Relaxed surfaces of Sr2SnPbTe4 (R-3m)

Miller indices refer to the conventional cell with roughly a = 4.7 Å, c = 46.0 Å. A slab's termination, or an adsorbate's site, needn't be the most stable one. Unless it was free, the lattice is the bulk crystal's, which may come from another functional.

A (01-18) slab (4 Pb, 4 Sn, 8 Sr and 16 Te atoms), relaxed in r2SCAN:
32
Lattice="4.6612 0 0 0 18.7152 0 0 0 25.4217" pbc="T T F"
Te 0 0.028 7.723
Te 0 4.7 7.688
Te 0 14.001 7.731
Sr 2.331 7.065 7.825
Te 0 9.426 7.826
Sr 2.331 16.392 7.841
Pb 2.331 2.431 7.938
Sn 2.331 11.81 7.999
Sn 0 9.291 10.828
Pb 0 18.685 10.868
Te 2.331 2.408 11.01
Sr 0 4.789 11.002
Te 2.331 11.714 10.97
Sr 0 14.094 11.016
Te 2.331 7.169 11.062
Te 2.331 16.469 11.092
Te 0 0.066 14.33
Sr 2.331 2.44 14.406
Te 0 9.365 14.359
Sr 2.331 11.745 14.42
Te 0 14.127 14.412
Te 0 4.82 14.452
Sn 2.331 7.243 14.594
Pb 2.331 16.564 14.553
Sn 0 4.724 17.423
Pb 0 14.103 17.484
Sr 0 0.142 17.581
Te 2.331 7.109 17.596
Sr 0 9.469 17.597
Te 2.331 2.533 17.691
Te 2.331 11.834 17.734
Te 2.331 16.506 17.699

A (0 1 -1 11) slab (8 Pb, 8 Sn, 16 Sr and 32 Te atoms), relaxed in r2SCAN:
64
Lattice="9.3223 0 0 2.3306 21.2945 0 0 0 27.0086" pbc="T T F"
Sn 9.321 0.504 7.906
Te 2.234 2.359 7.978
Te 7.085 2.357 7.979
Sr 4.661 4.582 8.48
Sr 9.319 4.668 8.512
Te 2.365 6.971 8.8
Te 6.955 6.975 8.783
Pb 4.665 9.214 9.391
Pb 9.316 9.254 9.389
Te 2.318 11.566 9.514
Te 7.001 11.563 9.603
Sr 4.655 13.816 10.032
Sr 9.327 13.828 10.038
Te 6.986 16.183 10.237
Te 2.339 16.119 10.367
Sn 4.842 18.349 10.71
Sn 9.127 18.362 10.708
Te 2.327 20.766 10.789
Te 6.991 20.594 10.96
Sr 2.352 1.747 11.197
Sr 6.968 1.748 11.197
Te 4.661 4.097 11.689
Te 9.323 4.102 11.733
Pb 2.326 6.326 11.888
Pb 6.995 6.329 11.899
Te 4.659 8.701 12.415
Te 9.323 8.699 12.402
Sr 2.33 11.036 12.777
Sr 6.992 11.007 12.857
Te 4.675 13.42 13.336
Te 9.309 13.418 13.341
Sn 2.334 15.717 13.355
Sn 6.988 15.649 13.654
Te 4.647 17.946 13.673
Te 9.335 17.948 13.667
Sr 6.992 20.33 14.232
Sr 2.331 20.359 14.151
Te 2.333 1.37 14.594
Te 6.991 1.373 14.606
Pb 4.665 3.745 15.12
Pb 9.319 3.743 15.109
Te 2.331 5.974 15.32
Te 6.991 5.97 15.276
Sr 4.639 8.324 15.812
Sr 9.346 8.323 15.812
Te 2.332 10.772 16.049
Te 6.995 10.6 16.22
Sn 4.48 13.017 16.299
Sn 9.518 13.004 16.3
Te 6.984 15.247 16.642
Te 2.336 15.183 16.771
Sr 9.318 17.538 16.971
Sr 4.667 17.55 16.977
Te 2.321 19.803 17.406
Te 7.005 19.8 17.494
Pb 6.998 0.817 17.62
Pb 2.327 0.858 17.618
Te 4.627 3.1 18.209
Te 9.359 3.097 18.226
Sr 6.995 5.403 18.496
Sr 2.33 5.489 18.529
Te 4.758 7.712 19.03
Te 9.23 7.715 19.03
Sn 6.993 9.567 19.103

A (01-15) slab (6 Pb, 6 Sn, 12 Sr and 24 Te atoms), relaxed in r2SCAN:
48
Lattice="9.3223 0 0 2.3306 16.7226 0 0 0 26.4868" pbc="T T F"
Sn 2.309 16.238 7.98
Te 4.604 14.443 8.239
Te 9.395 14.416 8.227
Sr 6.992 12.132 8.673
Sr 2.342 12.109 8.79
Te 4.689 9.802 9.056
Te 9.298 9.817 9.084
Pb 2.315 7.573 9.706
Pb 7.007 7.611 9.705
Te 9.329 5.247 10.029
Te 4.65 5.287 10.021
Sr 2.368 3.007 10.516
Sr 6.946 3.017 10.513
Te 9.312 0.655 10.762
Te 4.657 0.652 10.898
Sn 4.777 15.072 11.206
Sn 9.235 15.076 11.277
Te 6.989 12.961 11.803
Te 2.328 12.935 11.923
Sr 4.651 10.608 12.307
Sr 9.326 10.625 12.3
Te 2.316 8.213 12.728
Te 7.003 8.221 12.731
Pb 4.661 5.925 13.243
Pb 9.322 5.925 13.243
Te 2.319 3.629 13.755
Te 7.006 3.638 13.758
Sr 4.671 1.242 14.179
Sr 9.318 1.226 14.187
Te 9.325 15.638 14.564
Te 4.664 15.612 14.684
Sn 2.418 13.498 15.21
Sn 6.875 13.501 15.281
Te 4.665 11.198 15.589
Te 9.333 11.195 15.725
Sr 2.376 8.833 15.974
Sr 6.954 8.844 15.971
Te 4.672 6.563 16.466
Te 9.316 6.603 16.458
Pb 2.315 4.24 16.782
Pb 7.007 4.278 16.78
Te 4.633 2.049 17.431
Te 9.346 2.033 17.403
Sr 9.311 16.464 17.696
Sr 4.66 16.441 17.814
Te 7.049 14.13 18.248
Te 2.258 14.157 18.259
Sn 9.343 12.335 18.506
